Relaxed structures from a DFT study of Ge on As's site at the coherent twin boundary on (111) in GaAs (F-43m); a rotation twin

They can include metastable forms, forms that only their symmetry keeps from distorting, and reference structures, such as a clean host or a free molecule. Many lattices were held, and may come from another functional. Learned potentials proposed many of the starting structures, and made any amorphous part.

A periodic cell with the fault and a point defect at one site (119 As, 120 Ga and 1 Ge atoms, charge -1), relaxed in r2SCAN:
240
Lattice="12.0318 -6.9465 0 0 13.8931 0 0 0 32.7749" pbc="T T T"
Ga 0.001 0 0.045
As 6.019 -3.474 2.442
As 10.036 -3.465 2.449
Ge 0.001 0 2.443
As 4.014 -0.011 2.448
As 8.022 0 2.44
As 1.998 3.482 2.448
As 6.015 3.473 2.442
As 10.016 3.476 2.449
As 0.001 6.949 2.442
As 4.011 6.947 2.44
As 8.019 6.936 2.449
As 2.017 10.423 2.449
Ga 8.03 -4.635 3.242
Ga 6.019 -1.155 3.248
Ga 10.025 -1.157 3.247
Ga 1.96 -1.13 3.235
Ga 0.002 2.261 3.235
Ga 4.004 2.312 3.242
Ga 8.023 2.313 3.247
Ga 2.009 5.79 3.248
Ga 6.015 5.792 3.247
Ga 10.075 5.816 3.234
Ga 0.001 9.272 3.243
Ga 4.011 9.26 3.247
As 8.026 -4.634 5.706
As 2.018 -1.164 5.707
As 6.017 -1.16 5.709
As 10.03 -1.156 5.709
As 0.001 2.33 5.706
As 4.007 2.313 5.706
As 8.019 2.317 5.709
As 2.004 5.79 5.709
As 6.016 5.786 5.709
As 10.015 5.782 5.706
As 0.001 9.268 5.706
As 4.013 9.264 5.709
Ga 10.038 -5.794 6.522
Ga 4.009 -2.314 6.537
Ga 8.024 -2.317 6.524
Ga 1.995 1.152 6.522
Ga 6.014 1.157 6.524
Ga 10.028 1.161 6.525
Ga 0.001 4.629 6.537
Ga 4.01 4.63 6.525
Ga 8.025 4.633 6.537
Ga 2.006 8.107 6.525
Ga 6.019 8.104 6.525
Ga 0.001 11.591 6.523
As 10.027 -5.789 9
As 4.015 -2.318 9.011
As 8.023 -2.316 9.001
As 2.006 1.158 9.001
As 6.016 1.157 9.002
As 10.026 1.159 9.002
As 0 4.635 9.011
As 4.01 4.631 9.002
As 8.018 4.629 9.011
As 2.006 8.106 9.002
As 6.016 8.104 9.002
As 0 11.578 9.001
Ga 8.023 -4.632 9.819
Ga 2.005 -1.157 9.819
Ga 6.018 -1.158 9.822
Ga 10.025 -1.156 9.822
Ga 0 2.315 9.819
Ga 4.009 2.314 9.819
Ga 8.02 2.314 9.822
Ga 2.006 5.791 9.822
Ga 6.013 5.789 9.822
Ga 10.027 5.789 9.819
Ga 0 9.264 9.819
Ga 4.012 9.26 9.823
As 8.021 -4.631 12.278
As 2.006 -1.157 12.279
As 6.017 -1.157 12.281
As 10.026 -1.157 12.281
As 0 2.316 12.279
As 4.011 2.316 12.278
As 8.022 2.314 12.281
As 2.007 5.789 12.281
As 6.015 5.79 12.281
As 10.027 5.789 12.279
As 0 9.262 12.278
As 4.011 9.261 12.281
Ga 6.016 -3.473 13.095
Ga 10.027 -3.474 13.095
Ga 0 0 13.095
Ga 4.01 0 13.095
Ga 8.021 0 13.1
Ga 2.005 3.473 13.095
Ga 6.016 3.473 13.095
Ga 10.027 3.474 13.095
Ga 0 6.946 13.095
Ga 4.011 6.947 13.1
Ga 8.022 6.947 13.095
Ga 2.005 10.42 13.095
As 6.016 -3.473 15.554
As 10.027 -3.473 15.554
As 0 0 15.554
As 4.011 0 15.554
As 8.021 0 15.557
As 2.006 3.473 15.554
As 6.016 3.474 15.554
As 10.027 3.474 15.554
As 0 6.947 15.554
As 4.011 6.947 15.557
As 8.022 6.947 15.554
As 2.006 10.42 15.554
Ga 10.027 -5.789 16.373
Ga 4.011 -2.315 16.373
Ga 8.021 -2.316 16.373
Ga 2.005 1.158 16.373
Ga 6.015 1.158 16.373
Ga 10.027 1.158 16.373
Ga 0 4.631 16.372
Ga 4.011 4.631 16.373
Ga 8.021 4.631 16.373
Ga 2.005 8.105 16.373
Ga 6.016 8.105 16.373
Ga 0 11.578 16.373
As 10.027 -5.788 18.83
As 4.011 -2.315 18.829
As 8.021 -2.316 18.829
As 2.005 1.158 18.83
As 6.016 1.158 18.83
As 10.027 1.158 18.83
As 0 4.631 18.829
As 4.011 4.631 18.83
As 8.022 4.631 18.829
As 2.005 8.105 18.829
As 6.016 8.105 18.83
As 0 11.578 18.83
Ga 2.005 -1.158 19.65
Ga 6.016 -1.158 19.649
Ga 10.026 -1.158 19.649
Ga 0 2.316 19.65
Ga 8.021 2.315 19.649
Ga 2.005 5.789 19.649
Ga 6.016 5.789 19.649
Ga 10.027 5.789 19.65
Ga 4.01 9.262 19.649
Ga 8.021 -4.631 19.65
Ga 4.01 2.316 19.65
Ga 0 9.262 19.65
As 8.021 -4.631 22.103
As 2.005 -1.158 22.103
As 6.016 -1.157 22.102
As 10.026 -1.158 22.101
As 0 2.315 22.102
As 4.011 2.316 22.103
As 8.022 2.315 22.102
As 2.006 5.789 22.101
As 6.016 5.789 22.102
As 10.027 5.789 22.103
As 0 9.262 22.103
As 4.01 9.262 22.102
Ga 6.014 -3.473 22.928
Ga 10.026 -3.473 22.93
Ga 0 0 22.931
Ga 4.01 0 22.93
Ga 8.021 0 22.931
Ga 2.005 3.474 22.93
Ga 6.017 3.474 22.928
Ga 10.026 3.473 22.93
Ga 0 6.945 22.928
Ga 4.01 6.946 22.931
Ga 8.021 6.946 22.93
Ga 2.005 10.42 22.93
As 6.013 -3.471 25.393
As 10.027 -3.474 25.395
As 0 0 25.396
As 4.011 0.001 25.395
As 8.022 0 25.396
As 2.006 3.473 25.395
As 6.019 3.475 25.393
As 10.028 3.474 25.395
As 0 6.943 25.392
As 4.011 6.947 25.397
As 8.022 6.947 25.395
As 2.005 10.42 25.395
Ga 8.018 -4.628 26.216
Ga 2.006 -1.157 26.223
Ga 6.016 -1.156 26.221
Ga 10.027 -1.159 26.221
Ga 0.001 2.316 26.223
Ga 4.015 2.318 26.216
Ga 8.023 2.317 26.221
Ga 2.006 5.788 26.221
Ga 6.018 5.79 26.221
Ga 10.027 5.789 26.223
Ga 0.001 9.258 26.216
Ga 4.01 9.263 26.221
As 8.017 -4.628 28.663
As 2.003 -1.156 28.671
As 6.014 -1.156 28.671
As 10.027 -1.16 28.671
As 0 2.313 28.67
As 4.016 2.318 28.663
As 8.024 2.317 28.671
As 2.006 5.787 28.671
As 6.018 5.79 28.671
As 10.029 5.79 28.671
As 0 9.257 28.663
As 4.009 9.264 28.671
Ga 10.019 -5.784 29.493
Ga 4.008 -2.313 29.497
Ga 8.019 -2.315 29.493
Ga 2.014 1.162 29.493
Ga 6.018 1.16 29.493
Ga 10.029 1.156 29.492
Ga 0.001 4.627 29.496
Ga 4.014 4.631 29.492
Ga 8.025 4.633 29.497
Ga 2.004 8.103 29.492
Ga 6.015 8.107 29.492
Ga 0.001 11.569 29.493
As 10.035 -5.793 31.933
As 4.005 -2.312 31.948
As 8.022 -2.317 31.943
As 1.998 1.153 31.933
As 6.015 1.158 31.944
As 10.028 1.159 31.944
As 0.001 4.624 31.947
As 4.011 4.63 31.943
As 8.028 4.635 31.948
As 2.005 8.106 31.944
As 6.017 8.105 31.944
As 0.001 11.587 31.933
Ga 6.012 -3.47 32.762
Ga 10.024 -3.484 32.769
Ga 4.003 0.009 32.77
Ga 8.022 0 32.76
Ga 2.01 3.462 32.77
Ga 6.021 3.476 32.762
Ga 10.039 3.477 32.77
Ga 0.001 6.941 32.761
Ga 4.011 6.947 32.76
Ga 8.03 6.956 32.769
Ga 1.995 10.424 32.77

A periodic cell with the fault and a point defect at one site (119 As, 120 Ga and 1 Ge atoms, charge -1), relaxed in r2SCAN:
240
Lattice="12.0318 -6.9465 0 0 13.8931 0 0 0 32.7749" pbc="T T T"
As 6.016 -3.473 2.442
As 10.027 -3.473 2.443
As 0.001 0 2.443
As 4.011 0 2.443
As 8.022 0 2.44
As 2.006 3.473 2.443
As 6.017 3.474 2.442
As 10.027 3.474 2.443
As 0 6.946 2.442
As 4.011 6.947 2.44
As 8.022 6.947 2.443
As 2.005 10.42 2.443
Ga 8.021 -4.63 3.264
Ga 2.006 -1.157 3.266
Ga 6.017 -1.157 3.263
Ga 10.026 -1.157 3.263
Ga 0.001 2.316 3.266
Ga 4.012 2.316 3.264
Ga 8.022 2.315 3.263
Ga 2.007 5.79 3.263
Ga 6.016 5.79 3.263
Ga 10.027 5.789 3.265
Ga 0.001 9.262 3.264
Ga 4.011 9.262 3.263
As 8.022 -4.631 5.715
As 2.006 -1.158 5.716
As 6.018 -1.157 5.713
As 10.026 -1.157 5.713
As 0.001 2.316 5.716
As 4.012 2.316 5.715
As 8.021 2.314 5.713
As 2.007 5.79 5.713
As 6.015 5.789 5.713
As 10.027 5.789 5.716
As 0 9.262 5.715
As 4.011 9.261 5.713
Ga 10.027 -5.788 6.546
Ga 4.014 -2.317 6.539
Ga 8.022 -2.316 6.544
Ga 2.007 1.159 6.546
Ga 6.016 1.158 6.544
Ga 10.028 1.158 6.544
Ga 0.001 4.635 6.539
Ga 4.011 4.631 6.544
Ga 8.019 4.629 6.539
Ga 2.006 8.105 6.544
Ga 6.017 8.104 6.544
Ga 0.001 11.577 6.546
As 10.029 -5.79 9.008
As 4.015 -2.319 9.001
As 8.024 -2.317 9.009
As 2.003 1.156 9.008
As 6.014 1.156 9.009
As 10.027 1.16 9.009
As 0 4.636 9
As 4.009 4.63 9.009
As 8.017 4.628 9
As 2.006 8.106 9.009
As 6.018 8.103 9.009
As 0 11.58 9.008
Ga 8.025 -4.634 9.837
Ga 2.013 -1.162 9.834
Ga 6.017 -1.161 9.833
Ga 10.028 -1.156 9.833
Ga 0 2.324 9.834
Ga 4.007 2.313 9.837
Ga 8.019 2.315 9.833
Ga 2.004 5.79 9.833
Ga 6.015 5.786 9.833
Ga 10.019 5.784 9.834
Ga 0 9.266 9.837
Ga 4.013 9.262 9.833
As 8.028 -4.635 12.286
As 1.998 -1.153 12.272
As 6.015 -1.158 12.283
As 10.028 -1.159 12.283
As 0 2.306 12.272
As 4.005 2.312 12.287
As 8.022 2.317 12.283
As 2.005 5.787 12.283
As 6.017 5.788 12.282
As 10.035 5.794 12.272
As 0 9.269 12.286
As 4.011 9.264 12.283
Ga 6.021 -3.476 13.1
Ga 10.038 -3.477 13.109
Ga 4.002 -0.009 13.108
Ga 8.021 0 13.098
Ga 1.994 3.47 13.108
Ga 6.011 3.47 13.1
Ga 10.023 3.485 13.108
Ga 4.011 6.946 13.098
Ga 8.03 6.937 13.108
Ga 0 6.952 13.1
Ga 2.008 10.431 13.108
Ga 0 -0.001 13.159
As 6.014 -3.472 15.556
As 10.016 -3.477 15.562
Ge 0.001 0.001 15.557
As 4.013 0.011 15.562
As 8.022 0 15.553
As 2.017 3.47 15.562
As 6.018 3.474 15.556
As 10.035 3.465 15.562
As 0 6.944 15.555
As 4.011 6.947 15.553
As 8.019 6.958 15.562
As 1.997 10.412 15.562
Ga 10.074 -5.816 16.349
Ga 1.958 1.131 16.349
Ga -0.001 11.632 16.349
Ga 4.002 -2.311 16.356
Ga 8.022 -2.313 16.361
Ga 6.018 1.155 16.361
Ga 10.023 1.157 16.361
Ga 0 4.622 16.356
Ga 4.009 4.634 16.361
Ga 8.029 4.635 16.356
Ga 2.008 8.104 16.361
Ga 6.014 8.101 16.361
As 10.014 -5.782 18.823
As 4.006 -2.313 18.821
As 8.019 -2.317 18.824
As 2.017 1.165 18.822
As 6.016 1.16 18.824
As 10.029 1.156 18.824
As 0 4.625 18.821
As 4.013 4.629 18.824
As 8.026 4.633 18.821
As 2.003 8.103 18.824
As 6.016 8.107 18.824
As 0 11.564 18.822
Ga 8.023 -4.633 19.646
Ga 1.994 -1.152 19.632
Ga 6.013 -1.158 19.634
Ga 10.027 -1.161 19.634
Ga -0.001 2.303 19.632
Ga 4.008 2.314 19.646
Ga 8.022 2.317 19.634
Ga 2.004 5.786 19.634
Ga 6.018 5.789 19.634
Ga 10.037 5.794 19.632
Ga 0 9.265 19.646
Ga 4.009 9.264 19.634
As 8.016 -4.629 22.105
As 2.005 -1.158 22.095
As 6.014 -1.157 22.096
As 10.026 -1.16 22.096
As 0 2.316 22.096
As 4.015 2.318 22.105
As 8.022 2.316 22.096
As 2.005 5.787 22.096
As 6.017 5.79 22.096
As 10.026 5.789 22.096
As 0 9.257 22.105
As 4.009 9.263 22.096
Ga 6.012 -3.472 22.921
Ga 10.026 -3.475 22.919
Ga -0.001 0 22.917
Ga 4.008 0 22.919
Ga 8.021 0 22.916
Ga 2.004 3.471 22.919
Ga 6.019 3.475 22.921
Ga 10.027 3.474 22.919
Ga -0.001 6.943 22.921
Ga 4.01 6.946 22.917
Ga 8.022 6.946 22.919
Ga 2.003 10.421 22.919
As 6.014 -3.472 25.395
As 10.027 -3.473 25.394
As 0 0 25.392
As 4.011 0 25.393
As 8.021 0 25.391
As 2.005 3.474 25.394
As 6.017 3.475 25.395
As 10.026 3.474 25.393
As 0 6.945 25.395
As 4.01 6.947 25.392
As 8.021 6.947 25.393
As 2.005 10.42 25.393
Ga 8.021 -4.63 26.211
Ga 2.005 -1.157 26.212
Ga 6.016 -1.157 26.213
Ga 10.026 -1.158 26.212
Ga 0 2.315 26.212
Ga 4.011 2.316 26.211
Ga 8.022 2.316 26.212
Ga 2.006 5.789 26.213
Ga 6.016 5.79 26.212
Ga 10.027 5.79 26.212
Ga 0 9.262 26.211
Ga 4.01 9.262 26.212
As 8.021 -4.631 28.668
As 2.005 -1.157 28.669
As 6.016 -1.157 28.669
As 10.026 -1.157 28.669
As 0 2.316 28.669
As 4.01 2.316 28.668
As 8.021 2.316 28.669
As 2.006 5.789 28.669
As 6.016 5.789 28.669
As 10.027 5.789 28.669
As 0 9.262 28.668
As 4.011 9.262 28.669
Ga 10.027 -5.788 29.487
Ga 4.011 -2.315 29.486
Ga 8.021 -2.315 29.487
Ga 2.006 1.158 29.487
Ga 6.016 1.159 29.487
Ga 10.027 1.158 29.486
Ga 0 4.632 29.487
Ga 4.011 4.631 29.487
Ga 8.021 4.632 29.486
Ga 2.005 8.105 29.486
Ga 6.017 8.105 29.487
Ga 0 11.578 29.487
As 10.027 -5.788 31.943
As 4.011 -2.315 31.943
As 8.021 -2.315 31.943
As 2.006 1.158 31.944
As 6.016 1.158 31.943
As 10.027 1.158 31.942
As 0 4.631 31.943
As 4.011 4.631 31.943
As 8.022 4.632 31.943
As 2.005 8.105 31.942
As 6.016 8.105 31.943
As 0 11.578 31.943
Ga 6.016 -3.473 32.763
Ga 10.027 -3.473 32.764
Ga 0.001 0 32.764
Ga 4.011 0.001 32.764
Ga 8.022 0.001 32.761
Ga 2.006 3.474 32.764
Ga 6.017 3.474 32.763
Ga 10.027 3.474 32.763
Ga 0 6.947 32.762
Ga 4.011 6.947 32.762
Ga 8.022 6.947 32.764
Ga 2.006 10.42 32.764
